Relaxed structures: Fm-3m Au(100) on Fm-3m LiF(100)

1 cell of Au(100) on 1 of LiF(100), with [01-1] along [011]; the film is strained by −3.5% and −3.5% in the plane and +5.3% along its normal. The learned potential PET-MAD placed the film on the substrate, for up to three pairs of terminations. DFT then relaxed up to 6 Å on each side of the interface, with the rest of the substrate held and the rest of the film rigid, and the same atoms of each slab alone.

The interface (Au6F9Li9), relaxed in r2SCAN+rVV10:
24
Lattice="2.8046 0 0 0 2.8046 0 0 0 43.2" pbc="T T F"
F 1.407 1.402 6.762
Li 0.002 2.803 6.845
Li 1.407 1.404 8.778
F 0.003 2.804 8.789
Li 0 0 10.778
F 1.402 1.402 10.778
F 0 0 12.761
Li 1.402 1.402 12.761
Li 0 0 14.744
F 1.402 1.402 14.744
F 0 0 16.727
Li 1.402 1.402 16.727
Li 2.803 0.001 18.718
F 1.402 1.404 18.72
F 2.804 0.003 20.715
Li 1.4 1.404 20.717
Li 2.803 0.005 22.695
F 1.401 1.406 22.713
Au 1.402 1.412 25.577
Au 2.8 0.01 27.687
Au 1.393 1.414 29.825
Au 2.793 0.011 31.983
Au 1.388 1.407 34.163
Au 2.792 0.006 36.344

The strained slab of Fm-3m Au(100) alone (Au6), relaxed in r2SCAN+rVV10:
6
Lattice="2.8046 0 0 0 2.8046 0 0 0 24" pbc="T T F"
Au 1.387 1.42 6.684
Au 2.788 0.018 8.791
Au 1.385 1.42 10.924
Au 2.787 0.018 13.081
Au 1.381 1.413 15.261
Au 2.785 0.012 17.441
